Relaxed structures: Pm-3m TbHg(100) on Fm-3m CaS(100)

5 cells of TbHg(100) on 4 of CaS(100), with [02-1] along [011]; the film is strained by −2.7% and −2.7% in the plane and +3.4% along its normal. The learned potential PET-MAD placed the film on the substrate, for up to three pairs of terminations. DFT then relaxed up to 6 Å on each side of the interface, with the rest of the substrate held and the rest of the film rigid, and the same atoms of each slab alone.

The interface (28 Ca, 20 Hg, 28 S and 20 Tb atoms), relaxed in r2SCAN+rVV10:
96
Lattice="8.0386 0 0 0 8.0386 0 0 0 48" pbc="T T F"
S 2.013 2.008 7.379
S 6.032 2.008 7.379
S 2.013 6.027 7.379
S 6.032 6.027 7.379
Ca 0.003 4.017 7.46
Ca 4.023 4.017 7.46
Ca 0.003 8.036 7.46
Ca 4.023 8.036 7.46
Ca 2.012 2.009 10.219
Ca 6.031 2.009 10.219
Ca 2.012 6.028 10.219
Ca 6.031 6.028 10.219
S 0 -0.001 10.254
S 4.02 -0.001 10.254
S 0 4.019 10.254
S 4.02 4.019 10.254
Ca 0 0 13.076
Ca 4.019 0 13.076
S 2.01 2.01 13.076
S 6.029 2.01 13.076
Ca 0 4.019 13.076
Ca 4.019 4.019 13.076
S 2.01 6.029 13.076
S 6.029 6.029 13.076
S 0 0 15.919
S 4.019 0 15.919
Ca 2.01 2.01 15.919
Ca 6.029 2.01 15.919
S 0 4.019 15.919
S 4.019 4.019 15.919
Ca 2.01 6.029 15.919
Ca 6.029 6.029 15.919
Ca 0 0 18.761
Ca 4.019 0 18.761
S 2.01 2.01 18.761
S 6.029 2.01 18.761
Ca 0 4.019 18.761
Ca 4.019 4.019 18.761
S 2.01 6.029 18.761
S 6.029 6.029 18.761
S 0 0 21.577
S 4.02 0 21.583
Ca 2 2.01 21.597
Ca 6.03 2.02 21.597
S 4.02 4.02 21.577
Ca 2.01 6.019 21.597
Ca 6.04 6.029 21.598
S 0.001 4.02 21.664
Ca 0.001 0 24.313
Ca 4.021 4.018 24.313
Ca 4.021 0 24.358
S 1.998 1.938 24.481
S 5.958 2.024 24.479
S 2.084 6.016 24.484
S 6.043 6.101 24.485
Ca 0.002 4.019 24.595
Tb 1.658 1.33 27.223
Tb 5.362 2.35 27.223
Tb 2.7 5.678 27.225
Tb 6.382 6.718 27.227
Tb 0.005 4.024 28.327
Hg 4.018 0.004 28.859
Hg 7.235 1.238 29.194
Hg 2.795 3.203 29.172
Hg 5.253 4.83 29.167
Hg 0.821 6.813 29.166
Tb 1.69 0.919 31.133
Tb 4.951 2.337 31.13
Tb 3.1 5.696 31.126
Tb 6.364 7.104 31.125
Tb 0.011 4.016 31.345
Hg 7.244 1.603 33.045
Hg 2.421 3.211 33.045
Hg 5.636 4.819 33.045
Hg 0.813 6.426 33.045
Hg 4.029 8.034 33.045
Tb 1.617 0.799 34.956
Tb 4.832 2.407 34.956
Tb 0.009 4.015 34.956
Tb 3.225 5.622 34.956
Tb 6.44 7.23 34.956
Hg 4.031 0.001 36.886
Hg 7.246 1.609 36.886
Hg 2.423 3.217 36.886
Hg 5.639 4.824 36.886
Hg 0.815 6.432 36.886
Tb 1.616 0.794 38.798
Tb 4.832 2.402 38.798
Tb 0.009 4.009 38.798
Tb 3.224 5.617 38.798
Tb 6.439 7.225 38.798
Hg 7.241 1.598 40.538
Hg 2.418 3.206 40.538
Hg 5.633 4.813 40.538
Hg 0.81 6.421 40.538
Hg 4.026 8.029 40.538

The strained slab of Pm-3m TbHg(100) alone (20 Hg and 20 Tb atoms), relaxed in r2SCAN+rVV10:
40
Lattice="8.0386 0 0 0 8.0386 0 0 0 26.88" pbc="T T F"
Tb 1.621 0.805 7.001
Tb 4.84 2.41 6.997
Tb 0.015 4.015 7
Tb 3.227 5.628 6.999
Tb 6.45 7.231 6.997
Hg 4.037 0 8.718
Hg 7.246 1.606 8.728
Hg 2.43 3.216 8.723
Hg 5.64 4.824 8.72
Hg 0.818 6.431 8.726
Tb 1.624 0.802 10.664
Tb 4.838 2.411 10.665
Tb 0.015 4.018 10.663
Tb 3.231 5.627 10.665
Tb 6.445 7.233 10.665
Hg 7.25 1.607 12.529
Hg 2.427 3.215 12.529
Hg 5.642 4.822 12.529
Hg 0.819 6.43 12.529
Hg 4.035 8.038 12.529
Tb 1.623 0.803 14.439
Tb 4.838 2.411 14.439
Tb 0.015 4.018 14.439
Tb 3.231 5.626 14.439
Tb 6.446 7.234 14.439
Hg 4.037 0.005 16.37
Hg 7.253 1.613 16.37
Hg 2.429 3.22 16.37
Hg 5.645 4.828 16.37
Hg 0.822 6.436 16.37
Tb 1.623 0.798 18.281
Tb 4.838 2.405 18.281
Tb 0.015 4.013 18.281
Tb 3.23 5.621 18.281
Tb 6.446 7.229 18.281
Hg 7.247 1.602 20.021
Hg 2.424 3.209 20.021
Hg 5.64 4.817 20.021
Hg 0.817 6.425 20.021
Hg 4.032 8.033 20.021

The interface (28 Ca, 20 Hg, 28 S and 20 Tb atoms), relaxed in r2SCAN+rVV10:
96
Lattice="8.0386 0 0 0 8.0386 0 0 0 48" pbc="T T F"
S 2.013 2.008 7.452
S 6.032 2.008 7.452
Ca 0.003 4.017 7.533
Ca 4.023 4.017 7.533
S 2.013 6.027 7.452
S 6.032 6.027 7.452
Ca 0.003 8.036 7.533
Ca 4.023 8.036 7.533
S 0 -0.001 10.327
S 4.02 -0.001 10.327
Ca 2.012 2.009 10.292
Ca 6.031 2.009 10.292
S 0 4.019 10.327
S 4.02 4.019 10.327
Ca 2.012 6.028 10.292
Ca 6.031 6.028 10.292
Ca 0 0 13.149
Ca 4.019 0 13.149
S 2.01 2.01 13.149
S 6.029 2.01 13.149
Ca 0 4.019 13.149
Ca 4.019 4.019 13.149
S 2.01 6.029 13.149
S 6.029 6.029 13.149
S 0 0 15.992
S 4.019 0 15.992
Ca 2.01 2.01 15.992
Ca 6.029 2.01 15.992
S 0 4.019 15.992
S 4.019 4.019 15.992
Ca 2.01 6.029 15.992
Ca 6.029 6.029 15.992
Ca 0 0 18.834
Ca 4.019 0 18.834
S 2.01 2.01 18.834
S 6.029 2.01 18.834
Ca 0 4.019 18.834
Ca 4.019 4.019 18.834
S 2.01 6.029 18.834
S 6.029 6.029 18.834
S 0.005 0.008 21.665
S 4.024 0.008 21.675
Ca 2.013 2.009 21.67
Ca 6.027 2.018 21.671
S 0.006 4.024 21.682
S 4.022 4.024 21.665
Ca 2.02 6.035 21.672
Ca 6.035 6.041 21.673
Ca 0.01 0.005 24.464
Ca 4.036 0.01 24.518
S 2.008 1.993 24.508
S 6.009 2.035 24.504
Ca 0.001 4.033 24.523
Ca 4.025 4.037 24.464
S 2.047 6.033 24.502
S 6.047 6.068 24.499
Hg 1.743 0.96 27.239
Hg 4.956 2.447 27.257
Hg 3.245 5.794 27.254
Hg 6.455 7.314 27.291
Hg 0.085 4.123 27.631
Tb 7.348 1.637 29.138
Tb 2.586 3.342 29.123
Tb 5.62 4.898 29.112
Tb 0.86 6.628 29.126
Tb 4.08 0.102 29.172
Hg 0.077 4.136 30.97
Hg 1.688 0.94 31.102
Hg 4.936 2.522 31.091
Hg 3.271 5.734 31.082
Hg 6.504 7.305 31.073
Tb 4.099 0.108 32.978
Tb 7.315 1.715 32.978
Tb 2.491 3.323 32.978
Tb 5.707 4.931 32.978
Tb 0.884 6.538 32.978
Hg 1.688 0.911 34.889
Hg 4.903 2.519 34.889
Hg 0.08 4.127 34.889
Hg 3.295 5.735 34.889
Hg 6.511 7.342 34.889
Tb 4.098 0.102 36.759
Tb 7.313 1.71 36.759
Tb 2.49 3.317 36.759
Tb 5.706 4.925 36.759
Tb 0.882 6.533 36.759
Hg 1.685 0.911 38.768
Hg 4.9 2.519 38.768
Hg 0.077 4.126 38.768
Hg 3.293 5.734 38.768
Hg 6.508 7.342 38.768
Tb 4.099 0.1 40.544
Tb 7.315 1.707 40.544
Tb 2.491 3.315 40.544
Tb 5.707 4.923 40.544
Tb 0.884 6.53 40.544

The strained slab of Pm-3m TbHg(100) alone (20 Hg and 20 Tb atoms), relaxed in r2SCAN+rVV10:
40
Lattice="8.0386 0 0 0 8.0386 0 0 0 26.88" pbc="T T F"
Hg 1.69 0.917 6.818
Hg 4.905 2.525 6.818
Hg 0.082 4.133 6.818
Hg 3.298 5.741 6.818
Hg 6.513 7.348 6.818
Tb 4.102 0.113 8.587
Tb 7.318 1.721 8.587
Tb 2.495 3.329 8.587
Tb 5.71 4.936 8.587
Tb 0.887 6.544 8.587
Hg 1.691 0.921 10.507
Hg 4.906 2.529 10.507
Hg 0.083 4.136 10.507
Hg 3.298 5.744 10.507
Hg 6.514 7.352 10.507
Tb 4.102 0.116 12.447
Tb 7.318 1.724 12.447
Tb 2.495 3.331 12.447
Tb 5.71 4.939 12.447
Tb 0.887 6.547 12.447
Hg 1.691 0.92 14.358
Hg 4.906 2.527 14.358
Hg 0.083 4.135 14.358
Hg 3.299 5.743 14.358
Hg 6.514 7.351 14.358
Tb 4.101 0.11 16.228
Tb 7.316 1.718 16.228
Tb 2.493 3.325 16.228
Tb 5.709 4.933 16.228
Tb 0.886 6.541 16.228
Hg 1.688 0.919 18.237
Hg 4.904 2.527 18.237
Hg 0.081 4.135 18.237
Hg 3.296 5.742 18.237
Hg 6.511 7.35 18.237
Tb 4.102 0.108 20.012
Tb 7.318 1.715 20.012
Tb 2.495 3.323 20.012
Tb 5.71 4.931 20.012
Tb 0.887 6.539 20.012
